Relaxed surfaces of Ti2FeTc (R-3m)

Miller indices refer to the conventional cell with roughly a = 4.3 Å, c = 21.1 Å. A slab's termination, or an adsorbate's site, needn't be the most stable one. Unless it was free, the lattice is the bulk crystal's, which may come from another functional.

A (10-11) slab (12 Fe, 12 Tc and 24 Ti atoms), relaxed in r2SCAN with the first 20 atoms held:
48
Lattice="4.2811 0 0 0 14.4053 0 0 0 25.2132" pbc="T T F"
Ti 0 6.494 10.558
Ti 2.141 13.696 10.558
Fe 0 3.941 11.003
Fe 2.141 11.144 11.003
Ti 0 1.272 11.467
Ti 2.141 8.475 11.467
Fe 2.141 5.806 11.932
Fe 0 13.009 11.932
Ti 2.141 3.254 12.377
Ti 0 10.456 12.377
Tc 2.141 0.57 12.844
Tc 0 7.773 12.844
Ti 0 5.192 13.294
Ti 2.141 12.394 13.294
Tc 0 2.61 13.743
Tc 2.141 9.813 13.743
Ti 2.141 7.13 14.211
Ti 0 14.333 14.211
Fe 2.141 4.578 14.655
Fe 0 11.78 14.655
Fe 2.141 5.466 7.273
Fe 0 12.668 7.273
Ti 2.141 0.433 7.824
Ti 0 7.635 7.824
Fe 0 5.275 8.42
Fe 2.141 12.478 8.42
Ti 0 2.715 8.764
Ti 2.141 9.918 8.764
Tc 2.141 7.165 9.08
Tc 0 14.367 9.08
Ti 2.141 4.548 9.729
Ti 0 11.751 9.729
Tc 2.141 1.955 10.007
Tc 0 9.158 10.007
Ti 2.141 1.932 15.105
Ti 0 9.134 15.105
Fe 0 6.473 15.641
Fe 2.141 13.676 15.641
Ti 0 3.841 16.015
Ti 2.141 11.044 16.015
Tc 0 1.201 16.531
Tc 2.141 8.403 16.531
Ti 2.141 5.766 16.79
Ti 0 12.969 16.79
Tc 2.141 3.127 17.326
Tc 0 10.33 17.326
Ti 2.141 0.648 17.732
Ti 0 7.851 17.732

A (0001) slab (4 Fe, 4 Tc and 8 Ti atoms, net moment 3.6 μB), relaxed in r2SCAN with the first 6 atoms held:
16
Lattice="4.2811 0 0 -2.1406 3.7076 0 0 0 28.053" pbc="T T F"
Tc 2.141 1.236 11.826
Ti 0 2.472 12.694
Fe 0 0 13.607
Ti 2.141 1.236 14.446
Fe 0 2.472 15.284
Ti 0 0 16.198
Ti 0 2.472 7.481
Fe 0 0 8.337
Ti 2.141 1.236 9.102
Tc 0 2.472 9.946
Ti 0 0 10.914
Tc 2.141 1.236 17.087
Ti 0 2.472 17.952
Tc 0 0 19.014
Ti 2.141 1.236 19.703
Fe 0 2.472 20.406

A (01-18) slab (20 Fe, 20 Tc and 40 Ti atoms), relaxed in r2SCAN:
80
Lattice="4.2811 0 0 0 24.3394 0 0 0 23.4258" pbc="T T F"
Fe 2.141 1.321 7.438
Ti 0 2.947 7.434
Tc 2.141 4.402 7.406
Ti 0 12 7.369
Fe 2.141 13.491 7.438
Ti 0 15.116 7.434
Tc 2.141 16.572 7.406
Ti 0 24.17 7.369
Ti 0 5.963 7.471
Tc 2.141 7.493 7.462
Ti 0 8.964 7.458
Fe 2.141 10.525 7.509
Ti 0 18.133 7.471
Tc 2.141 19.662 7.462
Ti 0 21.133 7.458
Fe 2.141 22.695 7.509
Tc 0 1.369 9.49
Fe 0 10.469 9.494
Tc 0 13.539 9.49
Fe 0 22.639 9.494
Ti 2.141 2.943 9.578
Tc 0 4.471 9.582
Ti 2.141 5.987 9.604
Fe 0 7.497 9.569
Ti 2.141 8.954 9.588
Ti 2.141 12.016 9.583
Ti 2.141 15.112 9.578
Tc 0 16.641 9.582
Ti 2.141 18.157 9.604
Fe 0 19.666 9.569
Ti 2.141 21.124 9.588
Ti 2.141 24.186 9.583
Tc 2.141 1.427 11.733
Ti 0 2.955 11.733
Fe 2.141 4.472 11.726
Ti 0 5.964 11.713
Fe 2.141 7.455 11.699
Ti 0 8.972 11.693
Tc 2.141 10.5 11.693
Ti 0 12.048 11.713
Tc 2.141 13.597 11.733
Ti 0 15.125 11.733
Fe 2.141 16.642 11.726
Ti 0 18.133 11.713
Fe 2.141 19.625 11.699
Ti 0 21.142 11.693
Tc 2.141 22.67 11.693
Ti 0 24.218 11.713
Ti 2.141 2.973 13.837
Ti 2.141 5.94 13.822
Tc 0 7.456 13.844
Ti 2.141 8.984 13.848
Ti 2.141 12.081 13.843
Ti 2.141 15.143 13.837
Ti 2.141 18.11 13.822
Tc 0 19.625 13.844
Ti 2.141 21.154 13.848
Ti 2.141 24.25 13.843
Fe 0 1.458 13.932
Fe 0 4.431 13.856
Tc 0 10.558 13.935
Fe 0 13.628 13.932
Fe 0 16.6 13.856
Tc 0 22.728 13.935
Fe 2.141 1.402 15.916
Fe 2.141 13.571 15.916
Ti 0 2.963 15.967
Tc 2.141 4.434 15.964
Ti 0 5.964 15.955
Tc 2.141 7.525 16.02
Ti 0 8.98 15.991
Fe 2.141 10.606 15.988
Ti 0 15.133 15.967
Tc 2.141 16.604 15.964
Ti 0 18.133 15.955
Tc 2.141 19.695 16.02
Ti 0 21.15 15.991
Fe 2.141 22.776 15.988
Ti 0 12.097 16.056
Ti 0 24.266 16.056

A (11-20) slab (20 Fe, 20 Tc and 40 Ti atoms), relaxed in r2SCAN:
80
Lattice="7.4152 0 0 -2.4717 14.1917 0 0 0 23.2623" pbc="T T F"
Ti 0 0 7.403
Tc 4.989 0.952 7.374
Ti 2.533 1.686 7.402
Fe 0.114 2.767 7.383
Ti 4.943 3.548 7.423
Fe 2.358 4.329 7.383
Ti -0.061 5.41 7.402
Tc 4.898 6.144 7.374
Ti 2.472 7.096 7.403
Tc 0.045 8.048 7.374
Ti 5.004 8.781 7.402
Fe 2.585 9.863 7.383
Ti 0 10.644 7.423
Fe 4.83 11.425 7.383
Ti 2.411 12.506 7.402
Tc -0.045 13.24 7.374
Ti 3.708 0 9.512
Tc 1.244 0.911 9.472
Ti 6.182 1.813 9.499
Fe 3.719 2.689 9.468
Ti 1.236 3.548 9.539
Fe 6.168 4.407 9.468
Ti 3.705 5.283 9.499
Tc 1.227 6.185 9.472
Ti -1.236 7.096 9.512
Tc 3.716 8.007 9.472
Ti 1.238 8.909 9.499
Fe -1.225 9.785 9.468
Ti 3.708 10.644 9.539
Fe 1.225 11.503 9.468
Ti -1.238 12.379 9.499
Tc 3.699 13.281 9.472
Ti 0 0 11.631
Tc 4.95 0.924 11.631
Ti 2.482 1.815 11.631
Fe 0.007 2.691 11.631
Ti 4.943 3.548 11.631
Fe 2.465 4.405 11.631
Ti -0.01 5.281 11.631
Tc 4.937 6.171 11.631
Ti 2.472 7.096 11.631
Tc 0.006 8.02 11.631
Ti 4.954 8.911 11.631
Fe 2.478 9.786 11.631
Ti 0 10.644 11.631
Fe 4.937 11.501 11.631
Ti 2.461 12.377 11.631
Tc -0.006 13.267 11.631
Ti 1.236 3.548 13.723
Ti 3.708 10.644 13.723
Ti 3.708 0 13.75
Tc 1.244 0.911 13.79
Ti 6.182 1.813 13.764
Fe 3.719 2.689 13.794
Fe 6.168 4.407 13.794
Ti 3.705 5.283 13.764
Tc 1.227 6.185 13.79
Ti -1.236 7.096 13.75
Tc 3.716 8.007 13.79
Ti 1.238 8.909 13.764
Fe -1.225 9.785 13.794
Fe 1.225 11.503 13.794
Ti -1.238 12.379 13.764
Tc 3.699 13.281 13.79
Ti 4.943 3.548 15.84
Ti 0 10.644 15.84
Ti 0 0 15.859
Tc 4.989 0.952 15.889
Ti 2.533 1.686 15.86
Fe 0.114 2.767 15.879
Fe 2.358 4.329 15.879
Ti -0.061 5.41 15.86
Tc 4.898 6.144 15.889
Ti 2.472 7.096 15.859
Tc 0.045 8.048 15.889
Ti 5.004 8.781 15.86
Fe 2.585 9.863 15.879
Fe 4.83 11.425 15.879
Ti 2.411 12.506 15.86
Tc -0.045 13.24 15.889

A (01-15) slab (16 Fe, 16 Tc and 32 Ti atoms), relaxed in r2SCAN with the first 24 atoms held:
64
Lattice="4.2811 0 0 0 18.8186 0 0 0 25.5519" pbc="T T F"
Ti 2.141 4.54 10.831
Ti 0 13.949 10.831
Tc 0 3.028 11.153
Tc 2.141 12.438 11.153
Ti 2.141 1.562 11.515
Ti 0 10.971 11.515
Fe 0 0.062 11.847
Fe 2.141 9.471 11.847
Ti 0 8.027 12.229
Ti 2.141 17.436 12.229
Fe 2.141 6.583 12.61
Fe 0 15.992 12.61
Ti 0 5.082 12.942
Ti 2.141 14.492 12.942
Tc 2.141 3.616 13.304
Tc 0 13.025 13.304
Ti 0 2.105 13.627
Ti 2.141 11.514 13.627
Tc 2.141 0.594 13.949
Tc 0 10.003 13.949
Ti 2.141 8.537 14.311
Ti 0 17.946 14.311
Fe 0 7.036 14.643
Fe 2.141 16.445 14.643
Ti 2.141 0.568 7.55
Ti 0 9.977 7.55
Tc 2.141 8.497 7.808
Tc 0 17.907 7.808
Ti 0 6.991 8.122
Ti 2.141 16.4 8.122
Tc 2.141 5.422 8.395
Tc 0 14.831 8.395
Ti 0 3.993 8.735
Ti 2.141 13.402 8.735
Fe 2.141 2.515 9.136
Fe 0 11.925 9.136
Ti 0 1.044 9.464
Ti 2.141 10.453 9.464
Fe 0 9.014 9.788
Fe 2.141 18.424 9.788
Ti 2.141 7.544 10.164
Ti 0 16.953 10.164
Tc 0 6.049 10.494
Tc 2.141 15.458 10.494
Ti 2.141 5.622 14.988
Ti 0 15.031 14.988
Fe 0 4.161 15.429
Fe 2.141 13.57 15.429
Ti 2.141 2.631 15.674
Ti 0 12.04 15.674
Tc 0 1.154 16.206
Tc 2.141 10.563 16.206
Ti 0 9.023 16.339
Ti 2.141 18.432 16.339
Tc 2.141 7.574 16.724
Tc 0 16.984 16.724
Ti 0 6.151 17.039
Ti 2.141 15.56 17.039
Fe 2.141 4.627 17.353
Fe 0 14.036 17.353
Ti 0 3.315 17.754
Ti 2.141 12.724 17.754
Fe 2.141 1.798 17.942
Fe 0 11.208 17.942

A (01-12) slab (12 Fe, 12 Tc and 24 Ti atoms, net moment 0.5 μB), relaxed in r2SCAN with the first 20 atoms held:
48
Lattice="4.2811 0 0 0 15.028 0 0 0 25.233" pbc="T T F"
Fe 2.141 1.339 10.881
Tc 0 5.012 10.851
Fe 2.141 8.853 10.881
Tc 0 12.526 10.851
Ti 0 0.07 11.747
Ti 2.141 3.785 11.733
Ti 0 7.584 11.747
Ti 2.141 11.299 11.733
Fe 0 2.516 12.599
Tc 2.141 6.357 12.629
Fe 0 10.03 12.599
Tc 2.141 13.871 12.629
Ti 2.141 1.318 13.491
Ti 0 5.075 13.491
Ti 2.141 8.832 13.491
Ti 0 12.589 13.491
Fe 0 0.119 14.382
Tc 2.141 3.792 14.352
Fe 0 7.633 14.382
Tc 2.141 11.306 14.352
Tc 2.141 13.834 7.593
Fe 0 10.16 7.667
Ti 2.141 8.689 8.341
Ti 0 12.717 8.311
Ti 2.141 1.403 8.369
Ti 0 4.882 8.418
Fe 2.141 11.278 8.899
Tc 0 0.133 9.119
Tc 0 7.564 9.135
Fe 2.141 3.761 9.304
Ti 2.141 6.288 10.007
Ti 0 10.033 10.049
Ti 2.141 13.874 10.003
Ti 0 2.504 10.068
Ti 0 2.58 15.212
Ti 2.141 6.389 15.22
Ti 0 10.058 15.194
Ti 2.141 13.817 15.216
Fe 2.141 8.815 15.913
Tc 0 5.147 16.112
Fe 2.141 1.359 16.23
Tc 0 12.575 16.201
Ti 0 7.717 16.791
Ti 0 0.128 16.869
Ti 2.141 3.935 16.928
Ti 2.141 11.135 16.856
Tc 0 2.543 17.612
Fe 2.141 13.789 17.626

A (02-21) slab (24 Fe, 24 Tc and 48 Ti atoms, net moment 3.3 μB), relaxed in r2SCAN:
96
Lattice="4.2811 0 0 0 28.4908 0 0 0 25.7808" pbc="T T F"
Tc 0 13.414 7.7
Ti 2.141 24.837 7.729
Tc 2.141 27.288 7.826
Ti 0 15.952 7.864
Ti 2.141 1.508 8.001
Fe 2.141 4.284 8.113
Fe 0 18.792 8.21
Ti 2.141 6.969 8.257
Ti 0 21.552 8.417
Fe 2.141 9.853 8.539
Ti 2.141 12.529 8.668
Fe 0 24.002 8.842
Tc 2.141 15.089 8.907
Ti 0 26.459 8.932
Tc 0 0.586 9.017
Tc 0 5.888 9.231
Ti 0 3.161 9.273
Ti 2.141 17.615 9.294
Tc 2.141 20.305 9.377
Ti 0 8.616 9.557
Fe 0 11.261 9.57
Ti 2.141 22.967 9.826
Ti 0 14.013 10.085
Fe 2.141 25.491 10.083
Fe 2.141 2.246 10.333
Fe 0 16.65 10.298
Ti 2.141 28.084 10.261
Ti 2.141 4.891 10.505
Tc 2.141 7.628 10.613
Ti 0 19.277 10.605
Ti 2.141 10.312 10.939
Tc 0 21.94 10.896
Tc 2.141 12.932 11.17
Ti 0 24.556 11.244
Tc 0 27.14 11.449
Ti 2.141 15.664 11.511
Ti 0 1.338 11.6
Fe 0 3.894 11.657
Fe 2.141 18.212 11.719
Ti 0 6.598 11.824
Fe 0 9.314 12.002
Ti 2.141 20.899 12.027
Ti 0 11.91 12.332
Fe 2.141 23.568 12.359
Tc 0 14.64 12.634
Ti 2.141 26.153 12.602
Tc 2.141 0.393 12.796
Ti 2.141 2.998 12.89
Ti 0 17.244 12.89
Tc 2.141 5.604 12.985
Tc 0 19.848 13.147
Ti 2.141 8.335 13.179
Fe 2.141 10.919 13.422
Ti 0 22.578 13.449
Ti 2.141 13.589 13.754
Fe 0 25.174 13.779
Ti 0 27.89 13.956
Fe 0 2.103 14.124
Fe 2.141 16.276 14.062
Ti 0 4.659 14.18
Tc 0 7.348 14.332
Ti 2.141 18.824 14.27
Ti 0 9.931 14.537
Tc 2.141 21.556 14.61
Ti 2.141 24.176 14.841
Tc 0 12.547 14.884
Ti 0 15.211 15.175
Tc 2.141 26.86 15.167
Ti 2.141 1.106 15.276
Fe 2.141 3.751 15.448
Ti 2.141 6.404 15.519
Fe 0 17.838 15.482
Fe 2.141 8.996 15.698
Ti 0 20.474 15.696
Ti 2.141 11.521 15.955
Fe 0 23.227 16.211
Ti 0 25.871 16.224
Tc 2.141 14.183 16.404
Tc 0 0.109 16.55
Ti 0 2.836 16.508
Ti 2.141 16.873 16.487
Tc 0 5.411 16.764
Ti 0 8.029 16.849
Fe 0 10.485 16.939
Tc 2.141 19.399 16.874
Ti 2.141 21.959 17.113
Fe 2.141 24.634 17.241
Ti 0 12.936 17.364
Ti 2.141 27.519 17.524
Fe 0 15.695 17.571
Fe 2.141 1.713 17.668
Ti 2.141 4.489 17.78
Ti 0 18.536 17.917
Tc 2.141 7.2 17.954
Ti 2.141 9.651 18.052
Tc 0 21.073 18.081

A (11-23) slab (20 Fe, 20 Tc and 40 Ti atoms), relaxed in r2SCAN:
80
Lattice="7.4152 0 0 -2.4717 14.8233 0 0 0 24.9468" pbc="T T F"
Ti 3.743 10.784 7.561
Fe 2.787 4.092 7.749
Fe 1.342 11.583 7.719
Ti -0.004 5.211 7.967
Ti -1.264 12.595 7.968
Tc 3.742 13.213 8.119
Tc 4.928 5.836 8.209
Ti 2.556 6.819 8.401
Ti 1.254 14.229 8.424
Tc 1.324 0.244 8.615
Tc 0.077 7.622 8.582
Ti 6.25 1.05 8.886
Ti 5.019 8.427 8.934
Fe 3.755 2.016 9.061
Fe 2.505 9.404 9.135
Ti 1.268 2.747 9.439
Ti -0.001 10.149 9.404
Fe 6.164 3.596 9.603
Fe 4.941 10.988 9.633
Ti 3.733 4.465 9.985
Ti 2.475 11.864 9.958
Tc 1.232 5.302 10.111
Tc -0.012 12.71 10.141
Ti 6.185 6.179 10.443
Ti 4.947 13.583 10.437
Tc 2.476 14.495 10.645
Tc 3.717 7.07 10.671
Ti 1.241 7.918 10.922
Ti 2.472 0.492 10.952
Fe -0.003 1.339 11.156
Fe -1.235 8.75 11.163
Ti 4.947 2.16 11.472
Ti 3.715 9.576 11.469
Fe 2.456 2.977 11.697
Fe 1.218 10.38 11.691
Ti 0.009 3.814 11.961
Ti -1.232 11.225 11.955
Tc 4.943 4.672 12.236
Tc 3.704 12.09 12.215
Ti 2.472 5.557 12.473
Ti 1.236 12.969 12.473
Tc 0.001 6.442 12.71
Tc -1.232 13.847 12.732
Ti 4.934 7.3 12.985
Ti 3.704 14.712 12.991
Fe 2.487 8.137 13.249
Fe 3.725 0.734 13.256
Ti 1.228 1.538 13.477
Ti -0.003 8.954 13.474
Fe 6.179 2.364 13.783
Fe 4.946 9.775 13.791
Ti 3.703 3.196 14.024
Ti 2.471 10.621 13.995
Tc 1.227 4.044 14.275
Tc -0.004 11.442 14.302
Ti 6.173 4.935 14.502
Ti 4.94 12.354 14.509
Tc 3.712 5.812 14.836
Tc 2.483 13.228 14.806
Ti 1.211 6.649 14.958
Ti -0.003 14.073 14.989
Fe 0.002 0.126 15.314
Fe -1.22 7.517 15.344
Ti 4.945 0.965 15.544
Ti 3.675 8.367 15.509
Fe 2.438 1.71 15.811
Fe 1.188 9.097 15.885
Ti -0.075 2.688 16.012
Ti -1.306 10.063 16.06
Tc 3.62 10.87 16.332
Tc 4.867 3.492 16.365
Ti 2.388 4.294 16.545
Ti 1.218 11.707 16.522
Tc 0.015 5.28 16.736
Tc -1.27 12.725 16.828
Ti 4.95 5.904 16.981
Ti 3.736 13.343 16.979
Fe 2.153 7.022 17.197
Fe 1.13 14.354 17.228
Ti 1.2 0.331 17.385

A (10-17) slab (20 Fe, 20 Tc and 40 Ti atoms, net moment 3.4 μB), relaxed in r2SCAN:
80
Lattice="4.2811 0 0 0 22.3777 0 0 0 26.4565" pbc="T T F"
Ti 0 0.043 7.53
Fe 2.141 4.113 7.64
Fe 0 15.358 7.648
Ti 0 9.177 8.077
Ti 2.141 20.283 8.183
Tc 0 2.448 8.277
Tc 2.141 13.728 8.276
Ti 2.141 6.922 8.603
Ti 0 18.159 8.66
Tc 2.141 0.288 8.843
Tc 0 11.43 8.858
Ti 0 4.829 9.101
Ti 2.141 16.033 9.088
Fe 2.141 9.439 9.4
Fe 0 20.65 9.403
Ti 0 13.962 9.744
Ti 2.141 2.734 9.793
Fe 0 7.459 9.895
Fe 2.141 18.647 9.946
Ti 2.141 11.911 10.267
Ti 0 0.691 10.409
Tc 2.141 5.338 10.506
Tc 0 16.551 10.521
Ti 0 9.897 10.908
Ti 2.141 21.068 10.959
Tc 0 3.202 11.212
Tc 2.141 14.407 11.203
Ti 2.141 7.815 11.471
Ti 0 19.037 11.478
Fe 2.141 1.119 11.807
Fe 0 12.307 11.779
Ti 0 5.709 12.051
Ti 2.141 16.919 12.054
Fe 2.141 10.312 12.312
Fe 0 21.487 12.338
Ti 2.141 3.608 12.672
Ti 0 14.818 12.659
Tc 0 8.222 12.909
Tc 2.141 19.418 12.928
Ti 0 1.572 13.228
Ti 2.141 12.761 13.228
Tc 2.141 6.104 13.528
Tc 0 17.3 13.547
Ti 0 10.704 13.798
Ti 2.141 21.913 13.784
Fe 0 4.035 14.119
Fe 2.141 15.21 14.145
Ti 2.141 8.603 14.403
Ti 0 19.813 14.406
Fe 2.141 2.026 14.649
Fe 0 13.215 14.678
Ti 0 6.485 14.979
Ti 2.141 17.707 14.986
Tc 0 22.32 15.244
Tc 2.141 11.115 15.253
Ti 2.141 4.454 15.497
Ti 0 15.625 15.549
Tc 0 8.971 15.935
Ti 0 2.453 16.047
Tc 2.141 20.184 15.95
Ti 2.141 13.611 16.19
Fe 2.141 6.875 16.51
Fe 0 18.063 16.561
Ti 2.141 0.41 16.663
Ti 0 11.56 16.712
Fe 0 4.872 17.053
Fe 2.141 16.083 17.057
Ti 2.141 9.489 17.368
Ti 0 20.693 17.355
Tc 2.141 2.856 17.613
Tc 0 14.092 17.598
Ti 0 7.363 17.796
Ti 2.141 18.6 17.853
Tc 0 0.697 18.18
Tc 2.141 11.794 18.18
Ti 2.141 5.239 18.274
Ti 0 16.345 18.38
Fe 0 10.164 18.808
Fe 2.141 21.409 18.816
Ti 0 3.101 18.926

A (11-26) slab (24 Fe, 24 Tc and 48 Ti atoms), relaxed in r2SCAN with the first 36 atoms held:
96
Lattice="7.4152 0 0 -2.4717 16.5746 0 0 0 25.6509" pbc="T T F"
Tc 4.943 3.006 11.016
Fe 6.179 7.073 10.97
Tc 0 11.293 11.016
Fe 1.236 15.361 10.97
Ti 3.708 7.855 11.442
Ti -1.236 16.143 11.442
Ti 2.472 3.749 11.464
Ti 4.943 12.037 11.464
Tc 6.179 0.311 11.89
Fe 0 4.531 11.936
Tc 1.236 8.599 11.89
Fe 2.472 12.819 11.936
Ti 3.708 1.106 12.369
Ti 4.943 5.249 12.369
Ti -1.236 9.393 12.369
Ti 0 13.537 12.369
Tc 1.236 1.9 12.848
Fe 2.472 5.967 12.802
Tc 3.708 10.187 12.848
Fe 4.943 14.255 12.802
Ti 6.179 2.643 13.297
Ti 0 6.75 13.274
Ti 1.236 10.931 13.297
Ti 2.472 15.037 13.274
Tc 4.943 7.493 13.723
Tc 0 15.78 13.723
Fe 3.708 3.426 13.769
Fe -1.236 11.713 13.769
Ti 0 0 14.202
Ti 1.236 4.144 14.202
Ti 2.472 8.287 14.202
Ti 3.708 12.431 14.202
Fe 6.179 4.862 14.635
Fe 1.236 13.149 14.635
Tc 4.943 0.794 14.681
Tc 0 9.082 14.681
Tc 5.073 5.266 7.609
Tc 0.129 13.553 7.609
Ti 2.67 5.893 7.814
Ti 5.141 14.18 7.814
Ti 1.108 1.894 7.888
Ti 3.58 10.181 7.888
Tc 6.312 2.5 8.31
Fe 0.171 6.709 8.306
Tc 1.369 10.787 8.31
Fe 2.643 14.996 8.306
Ti 3.768 3.403 8.764
Ti 4.98 7.398 8.78
Ti -1.176 11.691 8.764
Ti 0.036 15.685 8.78
Tc 1.308 4.156 9.095
Fe 2.393 8.143 9.078
Tc 3.78 12.444 9.095
Fe 4.864 16.43 9.078
Ti 4.956 0.691 9.654
Ti 6.212 4.869 9.694
Ti 0.013 8.978 9.654
Ti 1.268 13.156 9.694
Tc 2.44 1.443 9.984
Tc 4.912 9.73 9.984
Fe 3.723 5.633 10.083
Fe -1.22 13.921 10.083
Ti -0.001 2.234 10.546
Ti 2.47 10.521 10.546
Ti 1.27 6.324 10.574
Ti 3.742 14.611 10.574
Ti 2.452 1.54 15.116
Ti 3.707 5.631 15.065
Ti 4.923 9.827 15.116
Ti -1.237 13.919 15.065
Fe 0.002 2.312 15.646
Tc 1.235 6.375 15.65
Fe 2.474 10.599 15.646
Tc 3.707 14.662 15.65
Ti 4.9 3.079 15.905
Ti -0.043 11.366 15.905
Ti 6.132 7.165 16.047
Ti 1.189 15.452 16.047
Fe 2.439 3.753 16.547
Fe 4.911 12.04 16.547
Tc 3.706 7.979 16.57
Tc -1.237 16.266 16.57
Ti 6.148 0.448 16.887
Ti -0.114 4.52 16.874
Ti 1.205 8.735 16.887
Ti 2.357 12.807 16.874
Fe 3.664 1.376 17.345
Tc 4.836 5.207 17.323
Fe -1.279 9.663 17.345
Tc -0.107 13.494 17.323
Ti 1.072 1.957 17.785
Ti 2.565 6.032 17.753
Ti 3.543 10.244 17.785
Ti 5.037 14.319 17.753
Fe 5.783 2.728 18.193
Fe 0.839 11.016 18.193

A (1 0 -1 10) slab (24 Fe, 24 Tc and 48 Ti atoms), relaxed in r2SCAN:
96
Lattice="4.2811 0 0 0 28.5016 0 0 0 25.7387" pbc="T T F"
Ti 0 6.372 7.518
Ti 0 20.623 7.518
Fe 2.141 1.366 7.841
Fe 2.141 15.616 7.841
Tc 0 8.704 7.934
Tc 0 22.955 7.934
Ti 2.141 4.254 8.358
Ti 0 11.366 8.406
Ti 2.141 18.505 8.358
Ti 0 25.616 8.406
Tc 0 14.093 8.695
Tc 0 28.344 8.695
Fe 2.141 6.884 8.761
Fe 2.141 21.134 8.761
Ti 0 2.268 9.165
Ti 0 16.519 9.165
Ti 2.141 9.449 9.26
Ti 2.141 23.7 9.26
Fe 0 5.008 9.547
Fe 0 19.259 9.547
Tc 2.141 12.032 9.635
Tc 2.141 26.283 9.635
Ti 2.141 0.331 10.159
Ti 0 7.592 10.171
Ti 2.141 14.582 10.159
Ti 0 21.843 10.171
Tc 2.141 3.014 10.485
Tc 2.141 17.265 10.485
Fe 0 10.148 10.577
Fe 0 24.399 10.577
Ti 2.141 5.617 11.046
Ti 2.141 19.868 11.046
Ti 0 12.669 11.079
Ti 0 26.92 11.079
Tc 0 1.02 11.508
Fe 2.141 8.22 11.48
Tc 0 15.271 11.508
Fe 2.141 22.471 11.48
Ti 0 3.629 11.945
Ti 0 17.88 11.945
Ti 2.141 10.765 11.965
Ti 2.141 25.016 11.965
Tc 0 6.254 12.402
Fe 2.141 13.314 12.434
Tc 0 20.505 12.402
Fe 2.141 27.565 12.434
Ti 2.141 1.661 12.875
Ti 0 8.857 12.864
Ti 2.141 15.912 12.875
Ti 0 23.108 12.864
Tc 2.141 4.264 13.336
Fe 0 11.455 13.305
Tc 2.141 18.514 13.336
Fe 0 25.706 13.305
Ti 2.141 6.888 13.793
Ti 0 14.004 13.774
Ti 2.141 21.139 13.793
Ti 0 28.254 13.774
Tc 2.141 9.497 14.231
Tc 2.141 23.748 14.231
Fe 0 2.297 14.258
Fe 0 16.548 14.258
Ti 0 4.9 14.692
Ti 2.141 12.1 14.66
Ti 0 19.151 14.692
Ti 2.141 26.35 14.66
Fe 2.141 0.369 15.162
Fe 2.141 14.62 15.162
Tc 0 7.504 15.253
Tc 0 21.754 15.253
Ti 2.141 2.925 15.568
Ti 0 10.187 15.579
Ti 2.141 17.176 15.568
Ti 0 24.438 15.579
Tc 0 12.737 16.103
Tc 0 26.988 16.103
Fe 2.141 5.51 16.191
Fe 2.141 19.761 16.191
Ti 0 1.069 16.479
Ti 0 15.32 16.479
Ti 2.141 8.25 16.573
Ti 2.141 22.501 16.573
Fe 0 3.634 16.978
Tc 2.141 10.675 17.043
Fe 0 17.885 16.978
Tc 2.141 24.926 17.043
Ti 2.141 13.403 17.332
Ti 2.141 27.654 17.332
Ti 0 6.264 17.38
Ti 0 20.514 17.38
Tc 2.141 1.813 17.805
Tc 2.141 16.064 17.805
Fe 0 9.152 17.898
Fe 0 23.403 17.898
Ti 2.141 4.145 18.221
Ti 2.141 18.396 18.221

A (10-14) slab (16 Fe, 16 Tc and 32 Ti atoms), relaxed in r2SCAN with the first 32 atoms held:
64
Lattice="4.2811 0 0 0 17.2961 0 0 0 25.3875" pbc="T T F"
Fe 0 2.016 10.447
Tc 2.141 4.184 10.443
Tc 0 6.413 10.396
Fe 2.141 8.581 10.392
Fe 0 10.664 10.447
Tc 2.141 12.832 10.443
Tc 0 15.061 10.396
Fe 2.141 17.229 10.392
Ti 2.141 2.034 11.941
Ti 2.141 6.358 11.941
Ti 0 8.538 11.928
Ti 2.141 10.682 11.941
Ti 2.141 15.006 11.941
Ti 0 17.186 11.928
Ti 0 4.178 11.953
Ti 0 12.826 11.953
Fe 0 2.052 13.434
Tc 2.141 8.532 13.439
Fe 0 10.7 13.434
Tc 2.141 17.18 13.439
Fe 2.141 4.135 13.49
Tc 0 6.303 13.485
Fe 2.141 12.783 13.49
Tc 0 14.951 13.485
Ti 2.141 2.009 14.97
Ti 0 4.153 14.983
Ti 2.141 6.297 14.995
Ti 0 8.477 14.983
Ti 2.141 10.657 14.97
Ti 0 12.801 14.983
Ti 2.141 14.945 14.995
Ti 0 17.125 14.983
Fe 0 6.298 7.329
Fe 0 14.946 7.329
Tc 2.141 4.476 7.433
Fe 2.141 8.636 7.359
Tc 2.141 13.124 7.433
Fe 2.141 17.284 7.359
Tc 0 1.874 7.497
Tc 0 10.522 7.497
Ti 2.141 2.071 8.921
Ti 0 4.166 8.893
Ti 2.141 6.37 8.929
Ti 2.141 10.719 8.921
Ti 0 12.814 8.893
Ti 2.141 15.018 8.929
Ti 0 8.604 8.953
Ti 0 17.252 8.953
Tc 0 2.02 16.6
Fe 2.141 4.17 16.565
Fe 0 6.281 16.585
Tc 2.141 8.447 16.619
Tc 0 10.668 16.6
Fe 2.141 12.818 16.565
Fe 0 14.929 16.585
Tc 2.141 17.095 16.619
Ti 2.141 2.063 17.942
Ti 0 4.24 17.901
Ti 2.141 6.211 17.912
Ti 2.141 10.711 17.942
Ti 0 12.888 17.901
Ti 2.141 14.859 17.912
Ti 0 8.389 17.952
Ti 0 17.037 17.952
